Relaxed structures from a DFT study of interstitial N at the coincidence interface of tetragonal MoSi2(110) with two sheets of graphene

They can include metastable forms and reference structures, such as a clean host or a free molecule. Learned potentials proposed many of the starting structures, and made any amorphous part.

A periodic cell (Mo27NSi54), relaxed in r2SCAN+rVV10:
82
Lattice="9.5909 0 0 0 9.5909 0 4.7955 4.7955 11.7096" pbc="T T T"
Mo 3.174 3.194 0.026
Mo 6.357 3.181 0.034
Mo 9.555 3.192 0.032
Mo 3.161 6.378 0.034
Mo 6.337 6.358 0.015
Mo 9.55 6.38 0.04
Mo 3.172 9.575 0.032
Mo 6.36 9.569 0.04
Mo 9.554 9.574 0.076
Si 1.592 1.612 1.348
Si 4.769 1.585 1.322
Si 7.965 1.606 1.331
Si 1.565 4.789 1.322
Si 4.764 4.784 1.312
Si 7.958 4.767 1.322
Si 7.849 7.869 1.285
Si 1.586 7.985 1.331
Si 4.747 7.979 1.322
Si 9.302 9.321 2.503
Si 3.221 3.241 2.613
Si 9.578 3.206 2.64
Si 6.315 6.335 2.639
Si 9.545 6.364 2.647
Si 3.186 9.597 2.64
Si 6.344 9.564 2.647
Si 6.364 3.18 2.654
Si 3.16 6.384 2.654
Mo 1.763 1.783 3.945
Mo 4.771 4.791 3.945
Mo 7.953 4.766 3.945
Mo 11.162 4.823 3.945
Mo 7.846 7.866 3.945
Mo 4.746 7.973 3.945
Mo 11.159 7.969 3.944
N 9.961 9.981 3.945
Mo 4.803 11.182 3.945
Mo 7.948 11.179 3.945
Si 6.364 3.18 5.235
Si 9.577 3.206 5.249
Si 6.315 6.335 5.25
Si 3.16 6.384 5.236
Si 9.544 6.364 5.242
Si 3.186 9.597 5.249
Si 6.344 9.565 5.242
Si 3.221 3.241 5.277
Si 9.301 9.322 5.386
Si 11.182 11.203 6.541
Si 4.764 4.784 6.577
Si 7.959 4.767 6.567
Si 11.156 4.789 6.567
Si 7.849 7.869 6.604
Si 4.747 7.978 6.567
Si 11.177 7.985 6.559
Si 4.769 11.176 6.567
Si 7.965 11.197 6.558
Mo 9.549 6.38 7.849
Mo 6.36 9.57 7.85
Mo 9.554 9.574 7.813
Mo 6.338 6.357 7.875
Mo 12.752 6.377 7.855
Mo 12.763 9.575 7.857
Mo 6.358 12.772 7.855
Mo 9.555 12.783 7.857
Mo 12.765 12.784 7.863
Si 7.958 4.777 9.143
Si 11.154 4.783 9.138
Si 4.757 7.978 9.143
Si 7.955 7.975 9.142
Si 11.156 7.976 9.13
Si 4.763 11.174 9.138
Si 7.956 11.177 9.13
Si 11.156 11.176 9.12
Si 4.754 4.774 9.152
Si 9.549 9.569 10.447
Si 6.361 6.38 10.479
Si 9.558 6.379 10.461
Si 12.752 6.381 10.469
Si 6.359 9.578 10.461
Si 12.753 9.573 10.456
Si 6.361 12.771 10.468
Si 9.553 12.773 10.456
Si 12.751 12.771 10.457

A periodic cell (Mo27NSi54), relaxed in r2SCAN+rVV10:
82
Lattice="9.5909 0 0 0 9.5909 0 4.7955 4.7955 11.7096" pbc="T T T"
Mo 3.369 3.207 0.087
Mo 9.425 3.207 0.086
Si 1.602 1.627 1.315
Si 4.826 1.594 1.297
Si 7.967 1.594 1.297
Si 1.601 4.787 1.315
Si 4.826 4.821 1.297
Si 7.967 4.82 1.297
Si 1.601 8.003 1.264
Si 4.801 8.003 1.268
Si 7.992 8.003 1.268
Si 3.223 3.207 2.607
Si 6.397 3.207 2.617
Si 9.571 3.207 2.607
Si 3.201 6.401 2.602
Si 6.397 6.41 2.606
Si 9.593 6.401 2.602
Si 3.201 9.604 2.602
Si 6.397 9.595 2.606
Si 9.593 9.604 2.602
Mo 1.601 1.609 3.893
Mo 4.811 1.598 3.901
Mo 7.982 1.598 3.901
Mo 1.601 4.805 3.893
Mo 4.811 4.816 3.901
Mo 7.982 4.816 3.901
Mo 1.601 8.003 3.876
Mo 4.793 8.003 3.886
Mo 8 8.003 3.886
Si 3.207 3.207 5.17
Si 6.397 3.207 5.179
Si 9.586 3.207 5.17
Si 3.197 6.396 5.165
Si 6.397 6.406 5.175
Si 9.596 6.397 5.165
Si 3.197 9.609 5.165
Si 6.397 9.6 5.175
Si 9.596 9.609 5.165
Si 4.799 4.803 6.498
Si 7.994 4.804 6.498
Si 11.192 4.797 6.484
Si 4.798 8.003 6.484
Si 7.995 8.002 6.484
Si 11.192 8.003 6.479
Si 4.799 11.202 6.498
Si 7.994 11.202 6.498
Si 11.192 11.208 6.484
Mo 3.196 3.207 7.782
Mo 6.397 3.207 7.794
Mo 9.597 3.207 7.782
Mo 3.181 6.39 7.763
Mo 6.396 6.405 7.796
Mo 9.612 6.39 7.763
Mo 3.181 9.615 7.763
Mo 6.397 9.6 7.796
Mo 9.612 9.615 7.763
Si 4.684 8.003 8.993
Si 8.109 8.003 8.993
Si 4.771 4.8 9.059
Si 8.022 4.8 9.059
Si 11.192 4.8 9.071
Si 11.192 8.003 9.063
Si 4.771 11.206 9.059
Si 8.022 11.206 9.059
Si 11.192 11.206 9.071
Si 6.396 6.307 10.324
Si 6.397 9.699 10.324
Si 9.601 6.399 10.396
Si 12.783 6.399 10.396
Si 9.601 9.607 10.396
Si 12.783 9.607 10.396
Si 6.397 12.798 10.406
Si 9.592 12.798 10.408
Si 12.792 12.798 10.408
N 6.397 8.003 10.771
Mo 4.803 4.818 11.682
Mo 7.989 4.819 11.682
Mo 11.192 4.796 11.696
Mo 11.192 8.003 11.677
Mo 4.805 11.186 11.683
Mo 7.99 11.187 11.682
Mo 11.192 11.21 11.696

A periodic cell (Mo27NSi54), relaxed in r2SCAN+rVV10:
82
Lattice="9.5909 0 0 0 9.5909 0 4.7955 4.7955 11.7096" pbc="T T T"
Mo 3.297 0.049 0.008
Mo 6.4 0.003 0.008
Mo 9.449 0.14 0.008
Mo 0.006 3.192 0.008
Mo 3.202 3.189 0.008
Mo 6.386 3.191 0.008
Mo 9.455 6.247 0.008
Mo 3.299 6.327 0.008
Mo 6.401 6.377 0.008
N 0.898 7.996 0.008
Si 1.596 1.585 1.301
Si 4.822 1.618 1.305
Si 7.968 1.632 1.331
Si 1.597 4.795 1.302
Si 4.824 4.762 1.306
Si 7.97 4.751 1.329
Si 4.831 7.985 1.303
Si 7.95 7.986 1.324
Si 1.907 7.977 1.399
Si 3.193 3.189 2.626
Si 6.392 3.19 2.644
Si 9.601 3.19 2.625
Si 3.244 6.315 2.641
Si 6.402 6.383 2.634
Si 9.573 6.379 2.605
Si 6.401 9.588 2.634
Si 9.573 9.594 2.605
Si 3.24 9.652 2.639
Mo 1.607 4.788 3.916
Mo 4.811 4.779 3.929
Mo 7.989 4.78 3.927
Mo 1.598 7.986 3.859
Mo 4.796 7.985 3.911
Mo 7.98 7.986 3.93
Mo 1.606 11.184 3.916
Mo 4.81 11.192 3.928
Mo 7.989 11.192 3.927
Si 3.199 3.19 5.204
Si 6.402 3.19 5.22
Si 9.593 3.19 5.201
Si 3.199 6.389 5.196
Si 6.396 6.388 5.206
Si 9.588 6.387 5.187
Si 3.199 9.583 5.196
Si 6.396 9.583 5.206
Si 9.588 9.585 5.186
Si 4.793 4.789 6.539
Si 7.995 4.787 6.53
Si 11.192 4.788 6.52
Si 4.797 7.986 6.525
Si 7.995 7.985 6.522
Si 11.198 7.985 6.506
Si 4.793 11.182 6.539
Si 7.995 11.184 6.529
Si 11.192 11.183 6.52
Mo 3.193 6.396 7.798
Mo 6.402 6.388 7.81
Mo 9.605 6.396 7.798
Mo 3.194 9.575 7.799
Mo 6.402 9.583 7.81
Mo 9.606 9.574 7.797
Mo 9.591 12.781 7.815
Mo 12.775 12.781 7.796
Mo 6.394 12.781 7.867
Si 4.777 4.798 9.121
Si 11.196 4.793 9.092
Si 8.035 4.857 9.087
Si 4.805 7.986 9.1
Si 7.988 7.985 9.1
Si 11.187 7.986 9.081
Si 8.039 11.111 9.085
Si 4.777 11.175 9.121
Si 11.197 11.179 9.092
Si 6.702 12.773 10.326
Si 6.391 6.381 10.425
Si 9.618 6.413 10.421
Si 12.763 6.428 10.395
Si 12.766 9.546 10.397
Si 6.393 9.591 10.424
Si 9.619 9.557 10.42
Si 9.627 12.781 10.423
Si 12.746 12.781 10.402

A periodic cell (Mo27NSi54), relaxed in r2SCAN+rVV10:
82
Lattice="9.5909 0 0 0 9.5909 0 4.7955 4.7955 11.7096" pbc="T T T"
Mo 0.001 3.218 0.001
Mo 0 6.395 0.001
Mo 3.029 9.602 0.1
Mo 6.566 9.603 0.102
Si 1.571 1.624 1.312
Si 4.796 1.592 1.33
Si 8.022 1.625 1.312
Si 1.596 4.807 1.283
Si 4.796 4.807 1.279
Si 7.996 4.807 1.283
Si 1.571 7.989 1.312
Si 4.797 8.023 1.329
Si 8.022 7.989 1.312
Si 3.196 3.205 2.616
Si 6.396 3.205 2.616
Si 9.592 3.214 2.621
Si 3.196 6.408 2.616
Si 6.396 6.409 2.616
Si 9.592 6.399 2.621
Si 3.175 9.602 2.622
Si 6.418 9.602 2.622
Si 9.592 9.602 2.632
Mo 4.796 1.609 3.908
Mo 8.006 1.62 3.916
Mo 11.177 1.62 3.916
Mo 1.604 4.807 3.901
Mo 4.796 4.807 3.89
Mo 7.988 4.807 3.901
Mo 4.796 8.005 3.907
Mo 8.006 7.994 3.916
Mo 11.177 7.993 3.916
Si 3.199 3.201 5.179
Si 6.392 3.201 5.179
Si 9.591 3.21 5.19
Si 3.199 6.413 5.179
Si 6.392 6.413 5.179
Si 9.591 6.404 5.19
Si 3.19 9.603 5.184
Si 6.402 9.602 5.184
Si 9.591 9.603 5.194
Si 4.796 4.807 6.494
Si 7.993 4.807 6.498
Si 11.19 4.807 6.498
Si 4.796 8.012 6.498
Si 7.994 8.006 6.513
Si 11.189 8.006 6.513
Si 4.796 11.192 6.498
Si 7.994 11.198 6.513
Si 11.189 11.199 6.513
Mo 3.216 3.194 7.778
Mo 6.376 3.194 7.777
Mo 9.591 3.21 7.811
Mo 3.216 6.42 7.778
Mo 6.375 6.42 7.777
Mo 9.591 6.404 7.811
Mo 3.2 9.602 7.797
Mo 6.391 9.602 7.797
Mo 9.591 9.602 7.808
Si 7.878 4.807 9.008
Si 11.304 4.807 9.008
Si 4.796 4.807 9.078
Si 4.795 8.01 9.086
Si 7.966 8.01 9.074
Si 11.217 8.01 9.074
Si 4.795 11.195 9.086
Si 7.965 11.194 9.074
Si 11.216 11.195 9.074
Si 9.591 6.502 10.338
Si 9.59 12.702 10.338
Si 6.387 6.411 10.411
Si 12.796 6.411 10.411
Si 6.396 9.602 10.422
Si 9.591 9.602 10.42
Si 12.787 9.602 10.422
Si 6.387 12.794 10.411
Si 12.796 12.794 10.411
N 9.595 4.806 10.788
Mo 4.797 4.807 11.691
Mo 7.999 7.99 11.697
Mo 11.185 7.991 11.697
Mo 7.998 11.214 11.697
Mo 11.184 11.215 11.697

A periodic cell (Mo27NSi54), relaxed in r2SCAN+rVV10:
82
Lattice="9.5909 0 0 0 9.5909 0 4.7955 4.7955 11.7096" pbc="T T T"
N 6.4 1.576 0.886
Si 1.604 1.575 1.252
Si 4.704 1.574 1.334
Si 8.096 1.576 1.334
Si 1.604 4.771 1.25
Si 4.796 4.78 1.262
Si 8.004 4.78 1.262
Si 1.604 7.971 1.25
Si 4.796 7.962 1.262
Si 8.004 7.961 1.262
Si 3.197 3.2 2.598
Si 9.603 3.201 2.598
Si 3.197 6.37 2.586
Si 6.4 6.371 2.595
Si 9.603 6.37 2.587
Si 3.197 9.54 2.598
Si 9.603 9.541 2.598
Si 6.4 3.288 2.664
Si 6.4 9.453 2.664
Mo 1.605 4.775 3.876
Mo 4.787 4.791 3.895
Mo 8.013 4.791 3.895
Mo 1.604 7.966 3.876
Mo 4.787 7.95 3.895
Mo 8.013 7.95 3.895
Mo 1.605 11.166 3.864
Mo 4.803 11.166 3.862
Mo 7.997 11.166 3.862
Si 3.201 3.173 5.16
Si 6.4 3.174 5.174
Si 9.599 3.173 5.16
Si 3.194 6.371 5.174
Si 6.4 6.371 5.178
Si 9.605 6.371 5.174
Si 3.2 9.569 5.16
Si 6.4 9.568 5.174
Si 9.599 9.569 5.16
Si 4.794 4.774 6.493
Si 8.006 4.774 6.493
Si 11.196 4.765 6.488
Si 4.794 7.967 6.493
Si 8.006 7.967 6.493
Si 11.196 7.976 6.488
Si 4.803 11.166 6.482
Si 7.997 11.166 6.482
Si 11.196 11.166 6.479
Mo 3.202 6.371 7.765
Mo 6.4 6.371 7.782
Mo 9.598 6.37 7.765
Mo 3.213 9.581 7.757
Mo 6.4 9.562 7.771
Mo 9.587 9.581 7.757
Mo 3.213 12.751 7.757
Mo 6.4 12.77 7.771
Mo 9.586 12.752 7.757
Si 11.195 11.166 9.041
Si 11.195 4.749 9.051
Si 4.798 4.771 9.056
Si 8.001 4.771 9.056
Si 4.798 7.971 9.056
Si 8.002 7.971 9.056
Si 11.195 7.992 9.051
Si 4.807 11.166 9.052
Si 7.992 11.166 9.052
Si 9.616 6.371 10.343
Si 12.775 6.37 10.343
Si 6.4 6.371 10.394
Si 6.4 9.57 10.39
Si 9.582 9.596 10.361
Si 12.809 9.596 10.361
Si 9.582 12.736 10.361
Si 12.809 12.736 10.361
Si 6.4 12.761 10.389
Mo 11.195 8.139 11.571
Mo 11.195 14.193 11.572
Mo 4.789 7.964 11.685
Mo 8.012 7.963 11.685
Mo 4.812 11.166 11.672
Mo 7.988 11.166 11.672
Mo 11.196 11.166 11.691
Mo 4.787 14.369 11.685
Mo 8.011 14.368 11.685

A periodic cell (Mo27NSi54), relaxed in r2SCAN+rVV10:
82
Lattice="9.5909 0 0 0 9.5909 0 4.7955 4.7955 11.7096" pbc="T T T"
Mo 0.002 9.584 0.002
Mo 3.2 9.584 0
Mo 6.399 9.584 0.002
Si 7.996 1.707 1.199
Si 7.996 7.872 1.2
Si 1.608 1.619 1.265
Si 4.793 1.619 1.266
Si 1.608 4.789 1.277
Si 4.793 4.789 1.277
Si 7.996 4.789 1.269
Si 1.608 7.959 1.266
Si 4.793 7.959 1.266
Si 6.3 9.584 2.531
Si 9.691 9.585 2.531
Si 3.201 3.189 2.614
Si 6.392 3.198 2.602
Si 9.6 3.198 2.602
Si 3.201 6.389 2.614
Si 6.392 6.38 2.602
Si 9.6 6.38 2.602
Si 3.201 9.584 2.612
N 7.996 9.583 2.977
Mo 1.612 4.789 3.902
Mo 4.789 4.788 3.902
Mo 7.996 4.788 3.883
Mo 4.812 7.991 3.888
Mo 11.179 7.992 3.889
Mo 4.813 11.176 3.889
Mo 11.18 11.178 3.888
Mo 7.996 1.762 4.002
Mo 7.996 7.815 4.002
Si 3.2 3.193 5.184
Si 6.383 3.218 5.213
Si 9.609 3.219 5.213
Si 3.2 6.385 5.184
Si 6.383 6.359 5.213
Si 9.609 6.359 5.213
Si 3.201 9.584 5.179
Si 6.417 9.585 5.231
Si 9.575 9.584 5.231
Si 4.793 4.788 6.522
Si 7.996 4.789 6.533
Si 11.199 4.789 6.522
Si 4.802 7.984 6.517
Si 7.996 7.962 6.523
Si 11.19 7.984 6.517
Si 4.802 11.184 6.517
Si 7.996 11.206 6.523
Si 11.19 11.184 6.517
Mo 6.387 3.204 7.817
Mo 9.605 3.204 7.817
Mo 3.2 6.393 7.802
Mo 6.387 6.374 7.817
Mo 9.605 6.374 7.817
Mo 3.2 9.584 7.791
Mo 6.398 9.584 7.809
Mo 9.594 9.584 7.809
Mo 3.2 12.776 7.802
Si 4.797 4.789 9.091
Si 7.996 4.789 9.095
Si 11.195 4.789 9.091
Si 4.807 7.988 9.081
Si 7.996 7.979 9.085
Si 11.185 7.988 9.081
Si 4.807 11.181 9.081
Si 7.996 11.19 9.085
Si 11.185 11.181 9.081
Si 6.4 6.386 10.414
Si 9.592 6.386 10.414
Si 12.792 6.387 10.4
Si 6.406 9.584 10.399
Si 9.586 9.584 10.399
Si 12.792 9.584 10.395
Si 6.4 12.782 10.414
Si 9.592 12.782 10.414
Si 12.792 12.781 10.399
Mo 4.813 8.005 11.678
Mo 7.996 7.989 11.698
Mo 11.179 8.005 11.678
Mo 4.814 11.164 11.679
Mo 7.996 11.18 11.698
Mo 11.179 11.164 11.679

A periodic cell (C52Mo24NSi48), relaxed in r2SCAN+rVV10 with the first 38 atoms held:
125
Lattice="9.0194 0 0 4.4882 7.8234 0 0.1431 -0.2157 21.3268" pbc="T T T"
C 0.229 -0.022 15.705
C 7.858 0.377 15.692
C 2.656 0.578 15.69
C 1.267 0.98 15.689
C 5.082 1.182 15.696
C 3.694 1.58 15.695
C 7.508 1.781 15.691
C 6.119 2.185 15.692
C 9.935 2.381 15.688
C 8.547 2.784 15.687
C 3.344 2.985 15.715
C 10.973 3.387 15.701
C 5.771 3.59 15.687
C 4.384 3.991 15.701
C 8.198 4.189 15.678
C 6.811 4.592 15.677
C 10.623 4.79 15.678
C 9.237 5.19 15.684
C 4.03 5.392 15.701
C 11.661 5.792 15.689
C 6.461 5.994 15.694
C 5.07 6.396 15.718
C 8.884 6.595 15.711
C 7.495 6.999 15.694
C 11.312 7.197 15.695
C 9.923 7.601 15.713
Si 2.821 0.325 19.046
Si 11.767 5.507 19.044
Si 7.336 0.313 19.058
Si 5.017 1.593 19.059
Si 9.534 1.587 19.059
Mo 2.789 2.919 19.106
Mo 7.305 2.905 19.115
Si 5.071 4.234 19.056
Si 9.578 4.234 19.067
Si 7.263 5.503 19.064
Mo 5.035 6.819 19.105
Mo 9.533 6.828 19.109
Si 2.658 0.525 2.22
Si 7.169 0.525 2.22
Si 4.897 1.822 2.221
Si 9.407 1.821 2.221
Mo 2.646 3.129 2.221
Mo 7.155 3.13 2.221
Si 4.903 4.438 2.222
Si 9.414 4.438 2.221
Si 7.142 5.734 2.222
Si 11.652 5.734 2.221
Mo 4.89 7.041 2.219
Mo 9.399 7.042 2.218
Mo 3.778 1.17 4.474
Mo 8.288 1.172 4.472
Si 1.527 2.482 4.471
Si 6.036 2.482 4.475
Si 3.765 3.779 4.475
Si 8.274 3.779 4.472
Mo 6.022 5.09 4.476
Mo 10.532 5.089 4.473
Si 3.772 6.396 4.473
Si 8.283 6.394 4.477
Si 6.006 7.69 4.477
Si 10.517 7.688 4.472
Si 2.664 0.539 6.742
Si 7.165 0.53 6.748
Si 4.892 1.818 6.747
Si 9.392 1.831 6.742
Mo 2.65 3.133 6.704
Mo 7.15 3.13 6.704
Si 4.909 4.446 6.75
Si 9.428 4.433 6.743
Si 7.136 5.723 6.745
Si 11.655 5.733 6.75
Mo 9.399 7.031 6.725
Mo 4.891 7.055 6.726
Mo 3.752 1.155 8.897
Mo 8.236 1.204 8.9
Si 6.002 2.528 8.948
Si 3.797 3.733 8.95
Mo 6.047 5.108 8.905
Mo 10.587 5.06 8.903
Si 1.337 0.013 8.972
Si 10.557 2.518 8.978
Si 8.261 3.746 8.987
Si 8.468 6.25 8.974
Si 12.786 6.423 9.022
Si 10.525 7.666 9.015
N 7.149 7.046 9.746
C 0.193 -0.117 12.448
C 6.433 0.685 12.43
C 5.044 1.087 12.439
C 8.861 1.288 12.422
C 7.471 1.69 12.42
C 2.268 1.891 12.445
C 9.899 2.293 12.43
C 4.695 2.492 12.435
C 3.307 2.895 12.438
C 7.121 3.094 12.435
C 5.734 3.495 12.433
C 9.546 3.695 12.42
C 8.158 4.097 12.434
C 2.957 4.298 12.424
C 10.585 4.699 12.41
C 5.383 4.9 12.432
C 3.992 5.302 12.433
C 10.233 6.105 12.426
C 8.844 6.505 12.449
C 12.661 6.704 12.44
C 11.272 7.106 12.436
C 4.005 0.085 12.458
C 2.617 0.487 12.468
C 7.808 5.502 12.451
C 6.42 5.904 12.459
C 6.068 7.307 12.47
Mo 3.92 0.959 21.308
Mo 8.432 0.955 21.309
Si 1.679 2.27 21.271
Si 6.189 2.269 21.272
Si 3.899 3.557 21.271
Si 8.409 3.556 21.274
Mo 6.166 4.868 21.311
Mo 10.677 4.869 21.309
Si 3.923 6.181 21.269
Si 8.431 6.183 21.272
Si 6.143 7.467 21.269
Si 10.652 7.467 21.271

A periodic cell (C52Mo24NSi48), relaxed in r2SCAN+rVV10 with the first 38 atoms held:
125
Lattice="9.0194 0 0 4.4882 7.8234 0 0.1431 -0.2157 21.3268" pbc="T T T"
C 0.229 -0.022 15.705
C 7.858 0.377 15.692
C 2.656 0.578 15.69
C 1.267 0.98 15.689
C 5.082 1.182 15.696
C 3.694 1.58 15.695
C 7.508 1.781 15.691
C 6.119 2.185 15.692
C 9.935 2.381 15.688
C 8.547 2.784 15.687
C 3.344 2.985 15.715
C 10.973 3.387 15.701
C 5.771 3.59 15.687
C 4.384 3.991 15.701
C 8.198 4.189 15.678
C 6.811 4.592 15.677
C 10.623 4.79 15.678
C 9.237 5.19 15.684
C 4.03 5.392 15.701
C 11.661 5.792 15.689
C 6.461 5.994 15.694
C 5.07 6.396 15.718
C 8.884 6.595 15.711
C 7.495 6.999 15.694
C 11.312 7.197 15.695
C 9.923 7.601 15.713
Si 2.821 0.325 19.046
Si 11.767 5.507 19.044
Si 7.336 0.313 19.058
Si 5.017 1.593 19.059
Si 9.534 1.587 19.059
Mo 2.789 2.919 19.106
Mo 7.305 2.905 19.115
Si 5.071 4.234 19.056
Si 9.578 4.234 19.067
Si 7.263 5.503 19.064
Mo 5.035 6.819 19.105
Mo 9.533 6.828 19.109
Si 2.661 0.523 2.222
Si 7.172 0.523 2.222
Si 4.899 1.82 2.221
Si 9.409 1.818 2.221
Mo 2.648 3.127 2.22
Mo 7.157 3.126 2.22
Si 4.905 4.433 2.222
Si 9.415 4.434 2.222
Si 7.143 5.73 2.223
Si 11.653 5.73 2.222
Mo 4.892 7.037 2.222
Mo 9.401 7.039 2.221
Mo 3.781 1.174 4.476
Mo 8.291 1.173 4.474
Si 1.531 2.479 4.473
Si 6.041 2.478 4.478
Si 3.765 3.774 4.478
Si 8.276 3.772 4.474
Mo 6.025 5.078 4.477
Mo 10.535 5.079 4.474
Si 3.774 6.389 4.473
Si 8.282 6.389 4.476
Si 6.012 7.686 4.476
Si 10.521 7.686 4.473
Si 2.669 0.527 6.75
Si 7.188 0.515 6.744
Si 4.897 1.805 6.745
Si 9.415 1.815 6.749
Mo 2.65 3.136 6.726
Mo 7.158 3.115 6.727
Si 4.912 4.445 6.746
Si 11.641 5.736 6.745
Mo 4.898 7.039 6.707
Mo 9.399 7.035 6.707
Si 9.413 4.436 6.75
Si 7.139 5.723 6.752
Mo 3.813 1.181 8.903
Mo 8.348 1.151 8.902
Mo 5.996 5.066 8.907
Mo 10.485 5.104 8.904
Si 6.224 2.333 8.972
Si 10.547 2.504 9.015
Si 8.28 3.752 9.022
Si 3.585 3.917 8.972
Si 8.253 6.43 8.953
Si 12.805 6.428 8.989
Si 6.048 7.641 8.952
Si 10.515 7.649 8.983
N 4.9 3.119 9.753
C 0.175 -0.098 12.411
C 3.99 0.104 12.423
C 2.6 0.506 12.415
C 6.416 0.705 12.435
C 8.843 1.308 12.399
C 7.452 1.709 12.427
C 2.252 1.912 12.426
C 9.882 2.312 12.411
C 9.529 3.714 12.412
C 8.141 4.115 12.425
C 2.941 4.315 12.429
C 10.569 4.717 12.4
C 5.366 4.916 12.439
C 3.977 5.319 12.43
C 7.792 5.52 12.417
C 6.403 5.921 12.414
C 10.217 6.123 12.407
C 8.828 6.523 12.418
C 12.644 6.723 12.418
C 11.256 7.126 12.42
C 6.051 7.326 12.411
C 5.027 1.109 12.452
C 4.678 2.51 12.484
C 3.291 2.912 12.46
C 7.102 3.113 12.451
C 5.717 3.513 12.477
Mo 3.921 0.957 21.309
Mo 8.434 0.953 21.31
Si 1.68 2.269 21.271
Si 6.19 2.267 21.273
Si 3.9 3.556 21.271
Si 8.41 3.554 21.274
Mo 6.166 4.867 21.311
Mo 10.677 4.868 21.309
Si 3.923 6.179 21.269
Si 8.432 6.182 21.273
Si 6.144 7.465 21.269
Si 10.653 7.466 21.271

A periodic cell (C52Mo24NSi48), relaxed in r2SCAN+rVV10 with the first 38 atoms held:
125
Lattice="9.0194 0 0 4.4882 7.8234 0 0.1431 -0.2157 21.3268" pbc="T T T"
C 0.229 -0.022 15.705
C 7.858 0.377 15.692
C 2.656 0.578 15.69
C 1.267 0.98 15.689
C 5.082 1.182 15.696
C 3.694 1.58 15.695
C 7.508 1.781 15.691
C 6.119 2.185 15.692
C 9.935 2.381 15.688
C 8.547 2.784 15.687
C 3.344 2.985 15.715
C 10.973 3.387 15.701
C 5.771 3.59 15.687
C 4.384 3.991 15.701
C 8.198 4.189 15.678
C 6.811 4.592 15.677
C 10.623 4.79 15.678
C 9.237 5.19 15.684
C 4.03 5.392 15.701
C 11.661 5.792 15.689
C 6.461 5.994 15.694
C 5.07 6.396 15.718
C 8.884 6.595 15.711
C 7.495 6.999 15.694
C 11.312 7.197 15.695
C 9.923 7.601 15.713
Si 2.821 0.325 19.046
Si 11.767 5.507 19.044
Si 7.336 0.313 19.058
Si 5.017 1.593 19.059
Si 9.534 1.587 19.059
Mo 2.789 2.919 19.106
Mo 7.305 2.905 19.115
Si 5.071 4.234 19.056
Si 9.578 4.234 19.067
Si 7.263 5.503 19.064
Mo 5.035 6.819 19.105
Mo 9.533 6.828 19.109
Si 2.658 0.524 2.219
Si 7.168 0.524 2.22
Si 4.895 1.82 2.219
Si 9.406 1.82 2.22
Mo 2.643 3.128 2.217
Mo 7.154 3.127 2.218
Si 4.901 4.435 2.22
Si 9.411 4.434 2.22
Si 7.139 5.731 2.221
Si 11.65 5.731 2.221
Mo 4.888 7.039 2.22
Mo 9.398 7.039 2.219
Mo 3.776 1.174 4.47
Mo 8.285 1.176 4.473
Si 1.526 2.479 4.475
Si 6.036 2.481 4.47
Si 3.76 3.774 4.471
Si 8.27 3.776 4.476
Mo 6.02 5.081 4.471
Mo 10.53 5.079 4.473
Si 3.767 6.391 4.473
Si 8.279 6.39 4.47
Si 6.005 7.688 4.47
Si 10.517 7.687 4.473
Si 2.671 0.516 6.738
Si 7.172 0.53 6.747
Si 4.899 1.817 6.742
Si 9.399 1.807 6.742
Mo 2.64 3.116 6.722
Mo 7.153 3.139 6.722
Si 4.895 4.438 6.744
Si 9.415 4.448 6.743
Si 7.123 5.738 6.739
Mo 4.881 7.039 6.703
Mo 9.402 7.039 6.702
Si 11.643 5.726 6.75
Mo 3.83 1.143 8.888
Mo 8.315 1.197 8.903
Mo 5.961 5.108 8.896
Mo 10.5 5.065 8.906
Si 10.55 7.643 8.95
Si 1.712 2.339 8.972
Si 6.025 2.507 9.007
Si 3.765 3.747 9.009
Si 8.082 3.925 8.97
Si 8.287 6.425 8.978
Si 12.755 6.441 8.959
Si 5.996 7.652 8.978
N 9.397 3.12 9.744
C 0.3 -0.094 12.443
C 4.114 0.106 12.43
C 2.724 0.509 12.441
C 6.541 0.707 12.428
C 5.153 1.109 12.429
C 8.97 1.31 12.45
C 7.58 1.711 12.434
C 4.803 2.514 12.439
C 7.23 3.116 12.446
C 5.842 3.515 12.432
C 3.063 4.318 12.444
C 5.489 4.92 12.415
C 4.099 5.322 12.43
C 7.917 5.521 12.438
C 6.528 5.925 12.419
C 10.341 6.124 12.432
C 8.952 6.526 12.438
C 12.769 6.726 12.432
C 11.379 7.127 12.431
C 6.175 7.329 12.437
C 2.374 1.914 12.463
C 10.007 2.314 12.482
C 3.415 2.916 12.456
C 9.655 3.716 12.483
C 8.267 4.117 12.463
C 10.691 4.718 12.45
Mo 3.92 0.958 21.307
Mo 8.431 0.954 21.309
Si 1.678 2.269 21.27
Si 6.188 2.268 21.272
Si 3.898 3.556 21.27
Si 8.408 3.554 21.273
Mo 6.164 4.867 21.31
Mo 10.675 4.868 21.309
Si 3.921 6.18 21.268
Si 8.43 6.182 21.272
Si 6.143 7.466 21.269
Si 10.651 7.466 21.27
